Relaxed surfaces of Mo4Ta8AsS23 (Cm)

Miller indices refer to the conventional cell with roughly a = 11.4 Å, b = 19.8 Å, c = 6.7 Å, beta = 106.6°. A slab's termination, or an adsorbate's site, needn't be the most stable one. Unless it was free, the lattice is the bulk crystal's, which may come from another functional.

A (001) slab (4 As, 16 Mo, 92 S and 32 Ta atoms), relaxed in r2SCAN with the first 72 atoms held:
144
Lattice="11.4339 0 0 0 19.7708 0 0 0 24.6176" pbc="T T F"
As 7.722 0 6.186
As 2.005 9.885 6.186
S 1.925 0 6.448
S 10.485 1.636 6.445
S 1.874 3.329 6.431
S 7.591 6.557 6.431
S 4.768 8.25 6.445
S 7.642 9.885 6.448
S 4.768 11.521 6.445
S 7.591 13.214 6.431
S 1.874 16.442 6.431
S 10.485 18.135 6.445
S 4.73 1.624 6.45
S 7.572 3.282 6.452
S 4.765 4.944 6.459
S 10.482 4.942 6.459
S 1.855 6.604 6.452
S 10.447 8.261 6.45
S 10.447 11.509 6.45
S 1.855 13.167 6.452
S 4.765 14.827 6.459
S 10.482 14.829 6.459
S 7.572 16.489 6.452
S 4.73 18.147 6.45
Mo 3.821 0 8.009
Mo 9.457 0 7.963
Ta 0.974 1.65 7.995
Ta 6.619 1.603 8.015
Ta 3.761 3.28 7.991
Ta 9.486 3.274 7.988
Mo 6.673 4.932 7.989
Mo 0.956 4.954 7.989
Ta 3.769 6.611 7.988
Ta 9.478 6.605 7.991
Ta 6.691 8.235 7.995
Ta 0.902 8.282 8.015
Mo 3.74 9.885 7.963
Mo 9.538 9.885 8.009
Ta 0.902 11.488 8.015
Ta 6.691 11.535 7.995
Ta 3.769 13.159 7.988
Ta 9.478 13.166 7.991
Mo 0.956 14.817 7.989
Mo 6.673 14.839 7.989
Ta 3.761 16.49 7.991
Ta 9.486 16.497 7.988
Ta 0.974 18.121 7.995
Ta 6.619 18.168 8.015
S 1.909 0 9.546
S 7.639 0 9.54
S 10.458 1.631 9.514
S 1.866 3.333 9.548
S 7.574 3.294 9.541
S 4.764 4.942 9.511
S 10.481 4.943 9.511
S 1.857 6.591 9.541
S 7.583 6.552 9.548
S 4.741 8.255 9.514
S 1.922 9.885 9.54
S 7.626 9.885 9.546
S 4.741 11.516 9.514
S 1.857 13.18 9.541
S 7.583 13.219 9.548
S 4.764 14.828 9.511
S 10.481 14.828 9.511
S 1.866 16.437 9.548
S 7.574 16.476 9.541
S 10.458 18.14 9.514
S 4.72 1.641 9.557
S 10.437 8.244 9.557
S 10.437 11.527 9.557
S 4.72 18.13 9.557
As 5.765 0 12.561
As 0.048 9.885 12.561
S 11.417 0 12.803
S 2.789 1.628 12.809
S 8.548 1.639 12.799
S 5.63 3.285 12.811
S 11.368 3.327 12.788
S 2.822 4.943 12.815
S 8.539 4.942 12.815
S 5.651 6.559 12.788
S 11.347 6.601 12.811
S 2.831 8.247 12.799
S 8.506 8.258 12.809
S 5.7 9.885 12.803
S 2.831 11.524 12.799
S 8.506 11.513 12.809
S 5.651 13.212 12.788
S 11.347 13.17 12.811
S 2.822 14.828 12.815
S 8.539 14.828 12.815
S 11.368 16.444 12.788
S 5.63 16.486 12.811
S 2.789 18.143 12.809
S 8.548 18.132 12.799
Mo 7.52 0 14.301
Ta 10.467 1.651 14.349
Ta 1.821 3.28 14.348
Ta 7.547 3.275 14.342
Mo 4.73 4.936 14.338
Mo 10.446 4.949 14.338
Ta 1.83 6.61 14.342
Ta 7.538 6.605 14.348
Ta 4.75 8.235 14.349
Mo 1.803 9.885 14.301
Ta 4.75 11.536 14.349
Ta 1.83 13.161 14.342
Ta 7.538 13.165 14.348
Mo 4.73 14.835 14.338
Mo 10.446 14.821 14.338
Ta 1.821 16.491 14.348
Ta 7.547 16.496 14.342
Ta 10.467 18.12 14.349
Mo 1.879 0 14.356
Ta 4.675 1.605 14.372
Ta 10.392 8.281 14.372
Mo 7.596 9.885 14.356
Ta 10.392 11.49 14.372
Ta 4.675 18.166 14.372
S 5.705 0 15.899
S 11.404 0 15.899
S 2.777 1.641 15.917
S 8.516 1.626 15.87
S 5.633 3.3 15.896
S 11.358 3.334 15.904
S 2.822 4.945 15.869
S 8.539 4.94 15.869
S 5.641 6.552 15.904
S 11.35 6.585 15.896
S 8.494 8.244 15.917
S 2.799 8.259 15.87
S 5.687 9.885 15.899
S 11.422 9.885 15.899
S 2.799 11.511 15.87
S 8.494 11.527 15.917
S 5.641 13.219 15.904
S 11.35 13.185 15.896
S 2.822 14.826 15.869
S 8.539 14.831 15.869
S 11.358 16.437 15.904
S 5.633 16.471 15.896
S 2.777 18.129 15.917
S 8.516 18.145 15.87

A (001) slab with H added as an adsorbate (4 As, 1 H, 16 Mo, 92 S and 32 Ta atoms, net moment 0.2 μB), relaxed in r2SCAN with the first 72 atoms held:
145
Lattice="11.4339 0 0 0 19.7708 0 0 0 24.6176" pbc="T T F"
S 5.72 0 6.215
S 11.422 0 6.215
S 2.795 1.641 6.199
S 8.534 1.628 6.242
S 5.649 3.298 6.219
S 11.375 3.335 6.21
S 2.841 4.944 6.245
S 8.558 4.942 6.245
S 5.659 6.55 6.21
S 11.366 6.588 6.219
S 8.512 8.244 6.199
S 2.817 8.258 6.242
S 0.003 9.885 6.215
S 5.705 9.885 6.215
S 2.817 11.513 6.242
S 8.512 11.527 6.199
S 5.659 13.22 6.21
S 11.366 13.183 6.219
S 2.841 14.827 6.245
S 8.558 14.829 6.245
S 11.375 16.436 6.21
S 5.649 16.473 6.219
S 2.795 18.13 6.199
S 8.534 18.143 6.242
Ta 4.693 1.604 7.745
Ta 10.41 8.282 7.745
Ta 10.41 11.489 7.745
Ta 4.693 18.167 7.745
Mo 1.895 0 7.76
Mo 7.537 0 7.808
Ta 10.484 1.651 7.765
Ta 1.837 3.28 7.767
Ta 7.563 3.277 7.77
Mo 4.748 4.934 7.776
Mo 10.465 4.952 7.776
Ta 1.846 6.609 7.77
Ta 7.554 6.605 7.767
Ta 4.767 8.234 7.765
Mo 1.82 9.885 7.808
Mo 7.612 9.885 7.76
Ta 4.767 11.536 7.765
Ta 1.846 13.162 7.77
Ta 7.554 13.166 7.767
Mo 4.748 14.837 7.776
Mo 10.465 14.819 7.776
Ta 1.837 16.49 7.767
Ta 7.563 16.494 7.77
Ta 10.484 18.12 7.765
S 11.433 0 9.312
S 2.805 1.628 9.307
S 8.563 1.638 9.311
S 5.649 3.281 9.306
S 11.383 3.328 9.327
S 2.842 4.942 9.298
S 8.559 4.943 9.298
S 5.667 6.558 9.327
S 11.366 6.604 9.306
S 2.846 8.247 9.311
S 8.522 8.258 9.307
S 5.716 9.885 9.312
S 2.846 11.524 9.311
S 8.522 11.513 9.307
S 5.667 13.213 9.327
S 11.366 13.167 9.306
S 2.842 14.829 9.298
S 8.559 14.827 9.298
S 11.383 16.443 9.327
S 5.649 16.489 9.306
S 2.805 18.143 9.307
S 8.563 18.132 9.311
As 5.793 0 9.557
As 0.076 9.885 9.557
S 1.903 0 12.549
S 4.703 1.645 12.528
S 7.614 9.885 12.549
S 4.703 18.126 12.528
S 7.623 0 12.556
S 10.444 1.625 12.564
S 1.845 3.333 12.552
S 7.565 3.296 12.564
S 4.753 4.931 12.57
S 10.454 4.93 12.573
S 1.867 6.563 12.559
S 7.581 6.559 12.579
S 4.737 8.227 12.571
S 10.406 8.26 12.551
S 4.737 11.544 12.571
S 10.406 11.511 12.551
S 1.867 13.208 12.559
S 7.581 13.212 12.579
S 4.753 14.839 12.57
S 10.454 14.84 12.573
S 1.845 16.437 12.552
S 7.565 16.474 12.564
S 10.444 18.145 12.564
S 1.905 9.885 12.728
Mo 3.821 0 14.08
Mo 9.469 0 14.121
Ta 0.949 1.648 14.094
Ta 6.582 1.593 14.079
Ta 3.75 3.283 14.101
Ta 9.489 3.265 14.105
Mo 6.631 4.931 14.108
Mo 0.92 4.955 14.109
Ta 3.769 6.572 14.113
Ta 9.508 6.582 14.116
Ta 0.833 8.134 14.119
Ta 6.657 8.265 14.113
Mo 3.909 9.885 14.123
Mo 9.48 9.885 14.108
Ta 6.657 11.506 14.113
Ta 0.833 11.637 14.119
Ta 3.769 13.199 14.113
Ta 9.508 13.189 14.116
Mo 0.92 14.816 14.109
Mo 6.631 14.84 14.108
Ta 3.75 16.487 14.101
Ta 9.489 16.506 14.105
Ta 0.949 18.122 14.094
Ta 6.582 18.178 14.079
S 1.918 0 15.635
S 4.71 1.622 15.649
S 7.56 3.279 15.633
S 7.582 6.555 15.649
S 7.582 13.216 15.649
S 7.56 16.492 15.633
S 4.71 18.149 15.649
S 10.47 1.624 15.65
S 1.849 3.32 15.653
S 4.753 4.924 15.652
S 10.456 4.92 15.654
S 1.858 6.554 15.672
S 4.752 8.231 15.669
S 10.407 8.257 15.686
As 1.954 9.885 15.67
S 7.622 9.885 15.679
S 4.752 11.539 15.669
S 10.407 11.514 15.686
S 1.858 13.217 15.672
S 4.753 14.847 15.652
S 10.456 14.85 15.654
S 1.849 16.451 15.653
S 10.47 18.147 15.65
As 7.708 0 15.89
H 2.074 9.885 17.167
